Relaxed structures: In0.625Ga0.375As/In0.3125Al0.6875As0.5P0.5 on InP(001)

Each layer is strained to the substrate's lattice, and an alloy is one quasirandom cell.

Bulk In0.3125Al0.6875As0.5P0.5, strained in its (001) plane (11 Al, 8 As, 5 In and 8 P atoms), relaxed in r2SCAN+rVV10:
32
Lattice="8.3226 0 0 0 8.3226 0 0 0 10.9542" pbc="T T T"
Al 0.067 4.185 0.561
Al 4.094 4.233 0.609
In 0.019 8.304 0.605
Al 4.141 8.252 0.65
As 6.254 4.181 1.851
P 2.067 4.282 1.939
P 6.141 8.303 1.91
P 2.18 8.211 2
In 2.116 2.088 3.323
In 6.203 2.041 3.372
Al 2.066 6.251 3.369
In 6.256 6.283 3.428
P 0.12 6.358 4.768
As 0.016 1.968 4.856
As 4.045 6.244 4.881
As 4.141 2.075 4.974
In 0.022 4.228 6.189
Al 4.142 4.18 6.243
Al 0.073 8.254 6.23
Al 4.096 8.301 6.292
As 6.153 4.18 7.643
P 2.065 8.305 7.614
As 6.263 8.295 7.582
As 2.173 4.169 7.678
Al 2.057 2.028 8.916
Al 2.102 6.287 8.95
Al 6.264 2.076 8.953
Al 6.219 6.243 8.986
P 0.024 2.167 10.19
P 0.014 6.156 10.156
As 4.133 2.057 10.294
P 4.146 6.266 10.257

A superlattice of the two layers (15 Al, 36 As, 7 Ga, 26 In and 12 P atoms), relaxed in r2SCAN:
96
Lattice="8.3226 0 0 0 8.3226 0 0 0 34.3382" pbc="T T T"
In 0.038 4.214 0.745
Ga 4.13 4.187 0.781
In 0.049 8.249 0.751
In 4.122 8.285 0.793
As 6.147 4.194 2.159
As 2.183 4.171 2.255
As 6.259 8.294 2.274
As 2.071 8.31 2.385
In 6.215 2.121 3.751
In 6.205 6.204 3.812
In 2.112 2.121 3.869
In 2.122 6.198 3.893
As 8.282 2.191 5.337
As 4.21 2.079 5.433
As 8.291 6.132 5.358
As 4.2 6.242 5.47
Ga 4.211 0.006 6.801
In 8.272 0.005 6.785
Ga 4.201 4.153 6.787
Ga 8.272 4.157 6.783
As 2.076 4.158 8.039
As 2.184 0.002 8.142
As 6.234 4.159 8.218
As 6.135 0.001 8.324
In 2.113 2.115 9.639
Ga 6.201 2.115 9.635
In 2.113 6.206 9.639
Ga 6.202 6.207 9.637
As 8.217 2.078 11.015
As 8.216 6.246 11.026
As 4.262 2.184 11.131
As 4.263 6.141 11.139
In 4.216 0.006 12.592
In 8.263 0.008 12.591
Ga 4.217 4.158 12.577
In 8.28 4.155 12.579
As 2.194 4.156 13.958
As 2.079 0.01 14.076
As 6.137 4.144 14.079
As 6.239 0.022 14.221
In 2.128 2.121 15.6
In 2.123 6.208 15.573
In 6.191 2.134 15.742
In 6.2 6.196 15.669
As 0.031 6.121 17.118
As 0.05 2.211 17.174
As 4.129 6.24 17.241
As 4.101 2.093 17.319
In 0.035 8.305 18.549
Al 0.078 4.191 18.597
Al 4.086 4.202 18.612
Al 4.128 8.293 18.596
As 6.249 4.182 19.836
P 6.141 8.313 19.837
P 2.076 4.285 19.944
P 2.184 8.217 19.958
In 6.203 2.032 21.325
In 2.115 2.081 21.292
Al 2.075 6.266 21.331
In 6.245 6.303 21.371
P 0.115 6.368 22.697
As 0.011 1.968 22.802
As 4.049 6.252 22.829
As 4.147 2.074 22.921
In 0.022 4.236 24.112
Al 4.146 4.183 24.172
Al 0.072 8.254 24.154
Al 4.1 8.303 24.222
P 2.066 8.305 25.514
As 6.265 8.296 25.488
As 2.173 4.171 25.592
As 6.157 4.183 25.56
Al 2.058 2.018 26.806
Al 6.267 2.068 26.846
Al 2.103 6.298 26.842
Al 6.221 6.252 26.881
P 0.016 6.171 28.032
P 0.027 2.149 28.065
P 4.147 6.28 28.131
As 4.135 2.04 28.169
Al 0.072 4.181 29.343
Al 4.092 4.23 29.388
Al 4.145 8.249 29.495
In 0.017 8.301 29.458
As 6.255 4.178 30.589
P 2.069 4.276 30.692
P 2.184 8.206 30.845
P 6.14 8.298 30.768
In 2.119 2.119 32.108
Al 2.062 6.202 32.149
In 6.199 2.091 32.154
In 6.262 6.223 32.215
P 0.126 6.234 33.532
As 0.014 2.069 33.616
As 4.044 6.131 33.629
As 4.141 2.178 33.738
